Relaxed structures: Fd-3m LuRh2(110) on Pnma Cr3C2(001)

3 cells of LuRh2(110) on 8 of Cr3C2(001), with [1-10] along [100]; the film is strained by +4.0% and +0.7% in the plane and −1.5% along its normal. The learned potential PET-MAD placed the film on the substrate, for up to three pairs of terminations. DFT then relaxed up to 6 Å on each side of the interface, with the rest of the substrate held and the rest of the film rigid, and the same atoms of each slab alone.

The interface (64 C, 96 Cr, 30 Lu and 60 Rh atoms), relaxed in r2SCAN+rVV10:
250
Lattice="0 5.4321 0 -22.3183 0 0 0 0 35.84" pbc="T T F"
C -20.23 3.154 6.675
C -17.441 3.154 6.675
C -14.651 3.154 6.675
C -11.861 3.154 6.675
C -9.071 3.154 6.675
C -6.281 3.154 6.675
C -3.492 3.154 6.675
C -0.702 3.154 6.675
Cr -21.625 1.8 6.836
Cr -18.835 1.8 6.836
Cr -16.045 1.8 6.836
Cr -13.255 1.8 6.836
Cr -10.465 1.8 6.836
Cr -7.676 1.8 6.836
Cr -4.886 1.8 6.836
Cr -2.096 1.8 6.836
Cr -21.624 4.395 7.218
Cr -18.834 4.395 7.218
Cr -16.044 4.395 7.218
Cr -13.254 4.395 7.218
Cr -10.464 4.395 7.218
Cr -7.675 4.395 7.218
Cr -4.885 4.395 7.218
Cr -2.095 4.395 7.218
C -20.228 0.463 7.405
C -17.439 0.463 7.405
C -14.649 0.463 7.405
C -11.859 0.463 7.405
C -9.069 0.463 7.405
C -6.279 0.463 7.405
C -3.49 0.463 7.405
C -0.7 0.463 7.405
Cr -20.226 2.804 8.764
Cr -17.436 2.804 8.764
Cr -14.647 2.804 8.764
Cr -11.857 2.804 8.764
Cr -9.067 2.804 8.764
Cr -6.277 2.804 8.764
Cr -3.488 2.804 8.764
Cr -0.698 2.804 8.764
Cr -21.624 0.763 8.98
Cr -18.834 0.763 8.98
Cr -16.044 0.763 8.98
Cr -13.255 0.763 8.98
Cr -10.465 0.763 8.98
Cr -7.675 0.763 8.98
Cr -4.885 0.763 8.98
Cr -2.095 0.763 8.98
C -21.622 4.19 9.209
C -18.832 4.19 9.209
C -16.042 4.19 9.209
C -13.252 4.19 9.209
C -10.462 4.19 9.209
C -7.673 4.19 9.209
C -4.883 4.19 9.209
C -2.093 4.19 9.209
C -20.228 1.323 10.342
C -17.438 1.323 10.342
C -14.648 1.323 10.342
C -11.858 1.323 10.342
C -9.069 1.323 10.342
C -6.279 1.323 10.342
C -3.489 1.323 10.342
C -0.699 1.323 10.342
Cr -20.228 4.733 10.563
Cr -17.438 4.733 10.563
Cr -14.649 4.733 10.563
Cr -11.859 4.733 10.563
Cr -9.069 4.733 10.563
Cr -6.279 4.733 10.563
Cr -3.49 4.733 10.563
Cr -0.7 4.733 10.563
Cr -21.623 2.659 10.941
Cr -18.833 2.659 10.941
Cr -16.043 2.659 10.941
Cr -13.254 2.659 10.941
Cr -10.464 2.659 10.941
Cr -7.674 2.659 10.941
Cr -4.884 2.659 10.941
Cr -2.094 2.659 10.941
C -21.623 4.901 12.083
C -18.833 4.903 12.09
C -16.046 4.896 12.091
C -13.254 4.891 12.079
C -10.463 4.904 12.079
C -7.674 4.902 12.085
C -4.881 4.906 12.085
C -2.093 4.911 12.081
Cr -20.222 1.026 12.369
Cr -17.439 1.016 12.369
Cr -14.652 1.013 12.365
Cr -11.854 1.02 12.364
Cr -9.075 1.019 12.363
Cr -6.272 1.018 12.364
Cr -3.486 1.028 12.366
Cr -0.704 1.027 12.369
Cr -17.442 3.736 12.915
Cr -14.655 3.74 12.91
Cr -9.066 3.746 12.904
Cr -6.277 3.746 12.899
Cr -20.223 3.757 12.913
Cr -11.853 3.757 12.914
Cr -3.484 3.76 12.91
Cr -0.706 3.752 12.906
C -10.462 2.209 13.145
C -21.623 2.189 13.177
C -18.832 2.195 13.176
C -16.048 2.197 13.162
C -13.253 2.177 13.162
C -7.676 2.199 13.151
C -4.878 2.195 13.16
C -2.093 2.214 13.158
Cr -10.443 5.329 14.32
Cr -21.642 5.391 14.307
Cr -13.244 5.355 14.319
Cr -7.689 5.362 14.304
Cr -4.887 5.395 14.345
Cr -2.098 5.359 14.335
Cr -16.056 5.341 14.353
Cr -18.812 5.374 14.366
Cr -17.421 2.03 14.721
Cr -14.669 2.018 14.686
Cr -11.845 2.039 14.682
Cr -9.058 2.041 14.694
Cr -6.297 2.044 14.681
Cr -20.228 2.067 14.697
Cr -3.482 2.061 14.702
Cr -0.708 2.072 14.718
C -6.28 4.037 14.938
C -20.212 4.046 14.966
C -17.441 4.03 14.995
C -14.671 3.996 14.955
C -11.861 3.985 15.006
C -9.075 4.007 14.983
C -0.695 4.019 14.956
C -3.465 4.051 14.997
C -16.032 1.309 15.928
C -10.442 1.34 15.853
C -18.827 1.362 15.943
C -7.678 1.359 15.922
C -2.103 1.391 15.895
C -21.666 1.449 15.982
C -13.22 1.397 15.957
C -4.903 1.443 15.992
Cr -4.881 3.434 16.177
Cr -11.803 0.097 16.343
Cr -18.821 3.392 16.275
Cr -16.055 3.437 16.301
Cr -13.312 3.368 16.292
Cr -21.601 3.52 16.309
Cr -7.662 3.472 16.26
Cr -14.546 0.065 16.402
Cr -6.306 0.101 16.436
Cr -0.76 0.065 16.386
Cr -20.319 0.161 16.366
Cr -10.446 3.41 16.393
Cr -2.066 3.522 16.413
Cr -9.113 0.059 16.5
Cr -3.468 0.192 16.485
Cr -17.431 0.102 16.614
Rh -0.5 1.89 17.847
Rh -15.54 1.675 17.943
Rh -7.998 1.767 17.934
Rh -12.237 4.226 18.244
Rh -19.673 4.442 18.269
Rh -4.828 4.416 18.258
Rh -2.596 0.293 18.869
Rh -10.053 0.377 18.9
Lu -12.841 1.567 18.935
Lu -5.283 1.717 18.906
Rh -17.504 3.161 18.931
Rh -2.55 3.036 19.023
Lu -20.18 1.825 19.065
Rh -10.077 3.07 19.066
Lu -14.941 4.325 19.073
Lu -22.299 4.493 19.11
Lu -7.47 4.513 19.113
Rh -17.513 0.431 19.158
Rh -0.724 1.678 20.393
Rh -8.225 1.746 20.47
Rh -15.649 1.771 20.464
Rh -4.177 4.405 20.641
Rh -11.685 4.565 20.625
Rh -19.095 4.469 20.674
Lu -3.443 1.689 21.617
Lu -10.919 1.782 21.636
Rh -6.268 3.076 21.638
Rh -21.141 0.383 21.679
Rh -13.738 0.398 21.665
Rh -6.274 0.361 21.658
Lu -18.32 1.776 21.707
Rh -21.186 3.095 21.67
Rh -13.721 3.123 21.652
Lu -9.126 4.481 21.748
Lu -1.658 4.417 21.752
Lu -16.537 4.49 21.763
Rh -8.095 1.729 23.033
Rh -0.712 1.726 22.988
Rh -15.541 1.757 23.035
Rh -19.423 4.428 23.127
Rh -11.966 4.436 23.103
Rh -4.535 4.443 23.109
Rh -17.449 0.375 24.261
Rh -10.009 0.375 24.261
Rh -2.57 0.375 24.261
Lu -20.263 1.736 24.262
Lu -12.824 1.736 24.262
Lu -5.384 1.736 24.262
Rh -17.448 3.092 24.26
Rh -10.009 3.092 24.26
Rh -2.569 3.092 24.26
Lu -22.074 4.45 24.263
Lu -14.635 4.45 24.263
Lu -7.195 4.45 24.263
Rh -15.619 1.732 25.61
Rh -8.18 1.732 25.61
Rh -0.74 1.732 25.61
Rh -19.277 4.446 25.611
Rh -11.838 4.446 25.611
Rh -4.398 4.446 25.611
Lu -18.302 1.728 26.734
Lu -10.862 1.728 26.734
Lu -3.423 1.728 26.734
Lu -16.595 4.448 26.733
Lu -9.155 4.448 26.733
Lu -1.716 4.448 26.733
Rh -21.166 0.374 26.785
Rh -13.727 0.374 26.785
Rh -6.288 0.374 26.785
Rh -21.168 3.089 26.787
Rh -13.729 3.089 26.787
Rh -6.289 3.089 26.787
Rh -15.47 1.729 28.238
Rh -8.03 1.729 28.238
Rh -0.591 1.729 28.238
Rh -19.426 4.445 28.241
Rh -11.986 4.445 28.241
Rh -4.547 4.445 28.241
Rh -17.448 0.371 29.113
Rh -10.009 0.371 29.113
Rh -2.57 0.371 29.113
Rh -17.444 3.088 29.113
Rh -10.005 3.088 29.113
Rh -2.566 3.088 29.113
Lu -20.13 1.733 29.186
Lu -12.691 1.733 29.186
Lu -5.251 1.733 29.186
Lu -22.209 4.444 29.188
Lu -14.769 4.444 29.188
Lu -7.33 4.444 29.188

The strained slab of Fd-3m LuRh2(110) alone (30 Lu and 60 Rh atoms), relaxed in r2SCAN+rVV10:
90
Lattice="0 5.4321 0 -22.3183 0 0 0 0 25.6" pbc="T T F"
Rh -15.307 1.744 7.227
Rh -7.868 1.744 7.227
Rh -0.429 1.744 7.227
Rh -19.549 4.462 7.227
Rh -12.11 4.462 7.227
Rh -4.67 4.462 7.227
Lu -20.168 1.743 8.191
Lu -12.728 1.743 8.191
Lu -5.289 1.743 8.191
Lu -22.129 4.459 8.191
Lu -14.69 4.459 8.191
Lu -7.25 4.459 8.191
Rh -17.428 0.386 8.436
Rh -9.989 0.386 8.436
Rh -2.549 0.386 8.436
Rh -17.429 3.103 8.436
Rh -9.99 3.103 8.436
Rh -2.55 3.103 8.436
Rh -15.562 1.746 9.713
Rh -8.122 1.746 9.713
Rh -0.683 1.746 9.713
Rh -19.295 4.46 9.713
Rh -11.856 4.46 9.713
Rh -4.416 4.46 9.713
Lu -18.319 1.745 10.84
Lu -10.879 1.745 10.84
Lu -3.44 1.745 10.84
Lu -16.538 4.461 10.84
Lu -9.098 4.461 10.84
Lu -1.659 4.461 10.84
Rh -21.148 0.388 10.944
Rh -13.708 0.388 10.944
Rh -6.269 0.388 10.944
Rh -21.149 3.104 10.945
Rh -13.709 3.104 10.945
Rh -6.27 3.104 10.945
Rh -15.559 1.745 12.254
Rh -8.119 1.745 12.254
Rh -0.68 1.745 12.254
Rh -19.299 4.463 12.254
Rh -11.859 4.463 12.254
Rh -4.42 4.463 12.254
Rh -17.428 0.387 13.463
Rh -9.989 0.387 13.463
Rh -2.55 0.387 13.463
Lu -20.242 1.749 13.465
Lu -12.803 1.749 13.465
Lu -5.364 1.749 13.465
Rh -17.428 3.104 13.462
Rh -9.988 3.104 13.462
Rh -2.549 3.104 13.462
Lu -22.054 4.462 13.465
Lu -14.614 4.462 13.465
Lu -7.175 4.462 13.465
Rh -15.599 1.745 14.813
Rh -8.159 1.745 14.813
Rh -0.72 1.745 14.813
Rh -19.257 4.458 14.814
Rh -11.818 4.458 14.814
Rh -4.378 4.458 14.814
Lu -18.281 1.74 15.936
Lu -10.842 1.74 15.936
Lu -3.402 1.74 15.936
Lu -16.574 4.46 15.935
Lu -9.135 4.46 15.935
Lu -1.695 4.46 15.935
Rh -21.146 0.386 15.988
Rh -13.707 0.386 15.988
Rh -6.267 0.386 15.988
Rh -21.148 3.102 15.99
Rh -13.708 3.102 15.99
Rh -6.269 3.102 15.99
Rh -15.449 1.741 17.441
Rh -8.01 1.741 17.441
Rh -0.571 1.741 17.441
Rh -19.406 4.457 17.444
Rh -11.966 4.457 17.444
Rh -4.527 4.457 17.444
Rh -17.428 0.383 18.315
Rh -9.989 0.383 18.315
Rh -2.549 0.383 18.315
Rh -17.424 3.1 18.316
Rh -9.985 3.1 18.316
Rh -2.545 3.1 18.316
Lu -20.11 1.745 18.389
Lu -12.67 1.745 18.389
Lu -5.231 1.745 18.389
Lu -22.188 4.456 18.39
Lu -14.749 4.456 18.39
Lu -7.309 4.456 18.39

The interface (64 C, 96 Cr, 30 Lu and 60 Rh atoms), relaxed in r2SCAN+rVV10:
250
Lattice="0 5.4321 0 -22.3183 0 0 0 0 38.4" pbc="T T F"
C -20.23 3.154 7.485
C -17.441 3.154 7.485
C -14.651 3.154 7.485
C -11.861 3.154 7.485
C -9.071 3.154 7.485
C -6.281 3.154 7.485
C -3.492 3.154 7.485
C -0.702 3.154 7.485
Cr -21.625 1.8 7.646
Cr -18.835 1.8 7.646
Cr -16.045 1.8 7.646
Cr -13.255 1.8 7.646
Cr -10.465 1.8 7.646
Cr -7.676 1.8 7.646
Cr -4.886 1.8 7.646
Cr -2.096 1.8 7.646
Cr -21.624 4.395 8.027
Cr -18.834 4.395 8.027
Cr -16.044 4.395 8.027
Cr -13.254 4.395 8.027
Cr -10.464 4.395 8.027
Cr -7.675 4.395 8.027
Cr -4.885 4.395 8.027
Cr -2.095 4.395 8.027
C -20.228 0.463 8.215
C -17.439 0.463 8.215
C -14.649 0.463 8.215
C -11.859 0.463 8.215
C -9.069 0.463 8.215
C -6.279 0.463 8.215
C -3.49 0.463 8.215
C -0.7 0.463 8.215
Cr -20.226 2.804 9.573
Cr -17.436 2.804 9.573
Cr -14.647 2.804 9.573
Cr -11.857 2.804 9.573
Cr -9.067 2.804 9.573
Cr -6.277 2.804 9.573
Cr -3.488 2.804 9.573
Cr -0.698 2.804 9.573
Cr -21.624 0.763 9.79
Cr -18.834 0.763 9.79
Cr -16.044 0.763 9.79
Cr -13.255 0.763 9.79
Cr -10.465 0.763 9.79
Cr -7.675 0.763 9.79
Cr -4.885 0.763 9.79
Cr -2.095 0.763 9.79
C -21.622 4.19 10.019
C -18.832 4.19 10.019
C -16.042 4.19 10.019
C -13.252 4.19 10.019
C -10.462 4.19 10.019
C -7.673 4.19 10.019
C -4.883 4.19 10.019
C -2.093 4.19 10.019
C -20.228 1.323 11.152
C -17.438 1.323 11.152
C -14.648 1.323 11.152
C -11.858 1.323 11.152
C -9.069 1.323 11.152
C -6.279 1.323 11.152
C -3.489 1.323 11.152
C -0.699 1.323 11.152
Cr -20.228 4.733 11.373
Cr -17.438 4.733 11.373
Cr -14.649 4.733 11.373
Cr -11.859 4.733 11.373
Cr -9.069 4.733 11.373
Cr -6.279 4.733 11.373
Cr -3.49 4.733 11.373
Cr -0.7 4.733 11.373
Cr -21.623 2.659 11.751
Cr -18.833 2.659 11.751
Cr -16.043 2.659 11.751
Cr -13.254 2.659 11.751
Cr -10.464 2.659 11.751
Cr -7.674 2.659 11.751
Cr -4.884 2.659 11.751
Cr -2.094 2.659 11.751
C -21.62 4.89 12.886
C -18.834 4.901 12.894
C -16.042 4.898 12.898
C -13.255 4.898 12.894
C -10.464 4.906 12.898
C -7.671 4.884 12.896
C -4.89 4.901 12.901
C -2.097 4.901 12.898
Cr -20.217 1.016 13.169
Cr -17.443 1.016 13.174
Cr -14.648 1.021 13.182
Cr -11.863 1.03 13.177
Cr -9.067 1.026 13.185
Cr -6.269 1.025 13.182
Cr -3.5 1.02 13.175
Cr -0.697 1.012 13.176
Cr -20.226 3.736 13.713
Cr -17.439 3.743 13.713
Cr -14.644 3.745 13.719
Cr -11.864 3.741 13.705
Cr -9.074 3.731 13.704
Cr -6.273 3.731 13.727
Cr -3.499 3.74 13.711
Cr -0.697 3.735 13.703
C -21.616 2.17 13.986
C -18.838 2.201 13.955
C -16.04 2.191 13.975
C -13.255 2.18 14.01
C -10.466 2.191 14.001
C -7.667 2.152 14.037
C -4.892 2.191 13.997
C -2.095 2.191 13.97
Cr -18.85 5.328 15.144
Cr -21.605 5.4 15.122
Cr -16.045 5.358 15.113
Cr -10.498 5.42 15.089
Cr -7.645 5.413 15.124
Cr -2.095 5.363 15.101
Cr -13.257 0.01 15.162
Cr -4.889 5.36 15.173
Cr -20.246 2.023 15.522
Cr -17.437 2.023 15.495
Cr -3.488 2.045 15.515
Cr -14.637 2.073 15.538
Cr -0.671 2.059 15.499
Cr -6.277 2.041 15.585
Cr -11.89 2.094 15.558
Cr -9.044 2.093 15.565
C -0.696 4.027 15.732
C -11.877 4.099 15.72
C -9.076 4.06 15.677
C -20.231 4.017 15.782
C -17.444 4 15.768
C -14.633 4.043 15.757
C -6.256 4.042 15.781
C -3.501 4.031 15.756
C -18.85 1.307 16.672
C -16.062 1.321 16.705
C -2.075 1.342 16.666
C -10.482 1.379 16.691
C -4.87 1.313 16.758
C -13.288 1.512 16.948
C -21.592 1.53 16.968
C -7.64 1.465 17.003
Cr -2.098 3.491 17.047
Cr -7.69 3.572 17.047
Cr -9.061 0.077 17.097
Cr -0.632 0.115 17.139
Cr -18.838 3.372 17.086
Cr -16.036 3.442 17.062
Cr -4.826 3.397 17.11
Cr -21.643 3.524 17.077
Cr -13.203 3.565 17.077
Cr -10.509 3.616 17.059
Cr -14.679 0.07 17.235
Cr -17.516 0.038 17.271
Cr -6.276 0.035 17.34
Cr -20.224 0.083 17.316
Cr -3.44 0.081 17.317
Cr -11.831 0.209 17.412
Rh -9.283 2.07 18.447
Rh -16.445 1.779 18.701
Rh -1.862 1.831 18.673
Rh -18.817 3.591 19.344
Rh -4.041 3.675 19.322
Lu -13.846 1.958 19.417
Lu -6.604 2.207 19.434
Rh -11.396 3.456 19.367
Rh -18.821 0.835 19.543
Lu -21.479 1.881 19.463
Rh -4.109 0.893 19.643
Rh -11.351 0.729 19.691
Lu -1.253 4.617 19.722
Lu -15.965 4.659 19.786
Lu -8.653 4.78 19.76
Rh -20.755 4.739 20.666
Rh -13.258 4.726 20.79
Rh -5.929 4.846 20.753
Rh -9.585 2.211 20.903
Rh -2.408 2.343 21.028
Rh -17.215 2.369 21.004
Rh -0.333 0.755 22.027
Rh -15.2 0.74 22.086
Rh -7.735 0.809 22.124
Lu -19.868 2.194 22.133
Rh -0.279 3.428 22.125
Lu -18.129 4.946 22.095
Lu -3.254 4.954 22.136
Lu -12.375 2.092 22.155
Lu -5.02 2.219 22.159
Rh -15.117 3.385 22.163
Rh -7.753 3.49 22.179
Lu -10.646 4.802 22.176
Rh -17.053 2.049 23.425
Rh -2.143 2.034 23.438
Rh -9.656 2.072 23.394
Rh -13.351 4.849 23.414
Rh -20.786 4.881 23.362
Rh -5.899 4.867 23.404
Rh -18.922 0.77 24.675
Rh -11.483 0.77 24.675
Rh -4.044 0.77 24.675
Lu -21.737 2.132 24.676
Lu -14.297 2.132 24.676
Lu -6.858 2.132 24.676
Rh -18.922 3.488 24.674
Rh -11.483 3.488 24.674
Rh -4.043 3.488 24.674
Lu -16.109 4.846 24.677
Lu -8.669 4.846 24.677
Lu -1.23 4.846 24.677
Rh -17.043 2.128 25.915
Rh -9.603 2.128 25.915
Rh -2.164 2.128 25.915
Rh -20.759 4.843 26.037
Rh -13.32 4.843 26.037
Rh -5.88 4.843 26.037
Rh -15.225 0.752 27.237
Rh -7.786 0.752 27.237
Rh -0.346 0.752 27.237
Lu -19.837 2.124 27.226
Lu -12.398 2.124 27.226
Lu -4.958 2.124 27.226
Rh -15.226 3.502 27.238
Rh -7.786 3.502 27.238
Rh -0.347 3.502 27.238
Lu -18.055 4.843 27.224
Lu -10.616 4.843 27.224
Lu -3.176 4.843 27.224
Rh -17.102 2.126 28.422
Rh -9.662 2.126 28.422
Rh -2.223 2.126 28.422
Rh -20.889 4.841 28.691
Rh -13.449 4.841 28.691
Rh -6.01 4.841 28.691
Rh -18.921 0.772 29.639
Rh -11.482 0.772 29.639
Rh -4.043 0.772 29.639
Rh -18.921 3.478 29.641
Rh -11.481 3.478 29.641
Rh -4.042 3.478 29.641
Lu -21.746 2.125 29.729
Lu -14.307 2.125 29.729
Lu -6.867 2.125 29.729
Lu -16.337 4.837 29.86
Lu -8.897 4.837 29.86
Lu -1.458 4.837 29.86
Rh -16.779 2.125 30.889
Rh -9.339 2.125 30.889
Rh -1.9 2.125 30.889

The strained slab of Fd-3m LuRh2(110) alone (30 Lu and 60 Rh atoms), relaxed in r2SCAN+rVV10:
90
Lattice="0 5.4321 0 -22.3183 0 0 0 0 25.6" pbc="T T F"
Rh -1.882 2.144 6.595
Rh -16.76 2.156 6.595
Rh -9.321 2.158 6.595
Lu -16.328 4.864 7.632
Lu -8.889 4.863 7.631
Lu -1.45 4.863 7.631
Lu -21.777 2.146 7.785
Lu -6.897 2.15 7.785
Lu -14.337 2.15 7.785
Rh -18.912 0.797 7.878
Rh -11.472 0.796 7.878
Rh -4.032 0.797 7.88
Rh -18.91 3.499 7.88
Rh -11.471 3.499 7.88
Rh -4.033 3.499 7.879
Rh -20.874 4.863 8.87
Rh -13.434 4.864 8.87
Rh -5.995 4.865 8.869
Rh -17.074 2.144 9.079
Rh -9.634 2.144 9.079
Rh -2.195 2.15 9.079
Lu -19.829 2.148 10.249
Lu -12.389 2.147 10.249
Lu -4.95 2.148 10.249
Rh -15.218 0.78 10.274
Rh -7.78 0.778 10.274
Rh -0.339 0.781 10.273
Rh -15.219 3.517 10.273
Rh -7.779 3.516 10.273
Rh -0.341 3.518 10.274
Lu -18.07 4.864 10.26
Lu -10.631 4.862 10.26
Lu -3.192 4.864 10.26
Rh -20.78 4.864 11.518
Rh -13.341 4.864 11.518
Rh -5.901 4.864 11.518
Rh -9.647 2.15 11.55
Rh -2.207 2.146 11.55
Rh -17.086 2.15 11.55
Rh -18.926 0.789 12.812
Rh -11.486 0.789 12.812
Rh -4.047 0.789 12.812
Lu -21.74 2.151 12.813
Lu -14.3 2.151 12.813
Lu -6.861 2.151 12.813
Rh -18.925 3.506 12.811
Rh -11.486 3.506 12.811
Rh -4.046 3.506 12.811
Lu -16.112 4.865 12.813
Lu -8.672 4.865 12.813
Lu -1.233 4.865 12.813
Rh -17.046 2.147 14.051
Rh -9.607 2.147 14.051
Rh -2.167 2.147 14.051
Rh -20.762 4.862 14.174
Rh -13.323 4.862 14.174
Rh -5.883 4.862 14.174
Rh -15.228 0.771 15.373
Rh -7.789 0.771 15.373
Rh -0.349 0.771 15.373
Lu -19.84 2.143 15.363
Lu -12.401 2.143 15.363
Lu -4.962 2.143 15.363
Rh -15.229 3.521 15.375
Rh -7.789 3.521 15.375
Rh -0.35 3.521 15.375
Lu -18.058 4.862 15.361
Lu -10.619 4.862 15.361
Lu -3.179 4.862 15.361
Rh -17.105 2.144 16.559
Rh -9.666 2.144 16.559
Rh -2.226 2.144 16.559
Rh -20.892 4.859 16.828
Rh -13.453 4.859 16.828
Rh -6.013 4.859 16.828
Rh -18.925 0.791 17.776
Rh -11.485 0.791 17.776
Rh -4.046 0.791 17.776
Rh -18.924 3.497 17.778
Rh -11.485 3.497 17.778
Rh -4.045 3.497 17.778
Lu -21.75 2.143 17.866
Lu -14.31 2.143 17.866
Lu -6.871 2.143 17.866
Lu -16.34 4.856 17.997
Lu -8.9 4.856 17.997
Lu -1.461 4.856 17.997
Rh -16.782 2.144 19.025
Rh -9.342 2.144 19.025
Rh -1.903 2.144 19.025
